Relaxed surfaces of Cs2PdCl2F2 (Cmmm)

Miller indices refer to the conventional cell with roughly a = 8.8 Å, b = 11.1 Å, c = 4.4 Å. A slab's termination, or an adsorbate's site, needn't be the most stable one. Unless it was free, the lattice is the bulk crystal's, which may come from another functional.

A (021) slab (8 Cl, 8 Cs, 8 F and 4 Pd atoms), relaxed in r2SCAN+rVV10:
28
Lattice="8.051 0 0 -3.8387 7.0769 0 0 0 28.777" pbc="T T F"
F 3.886 2.479 8.495
Cs 1.357 1.573 9.408
Cl -1.503 3.582 9.426
Cs 3.476 5.134 9.408
Cl 0.347 6.69 9.426
Pd 5.332 1.619 9.502
F 6.779 0.757 10.57
F 1.873 3.677 11.471
Cl 2.016 0.902 12.711
Cs -0.827 2.887 12.719
Pd 3.208 2.882 12.7
Cl 4.38 4.874 12.711
Cs 1.28 6.427 12.719
F 4.545 2.087 13.922
F -0.332 4.99 14.855
Cs 2.932 0.65 16.058
Cl -0.168 2.203 16.066
Pd 1.004 4.194 16.077
Cs 5.039 4.19 16.058
Cl 2.196 6.175 16.066
F 2.339 3.4 17.306
F -2.567 6.32 18.207
Pd -1.119 5.458 19.275
Cl 3.865 0.387 19.351
Cs 0.736 1.943 19.369
Cl 5.715 3.495 19.351
Cs 2.855 5.504 19.369
F 0.327 4.598 20.282
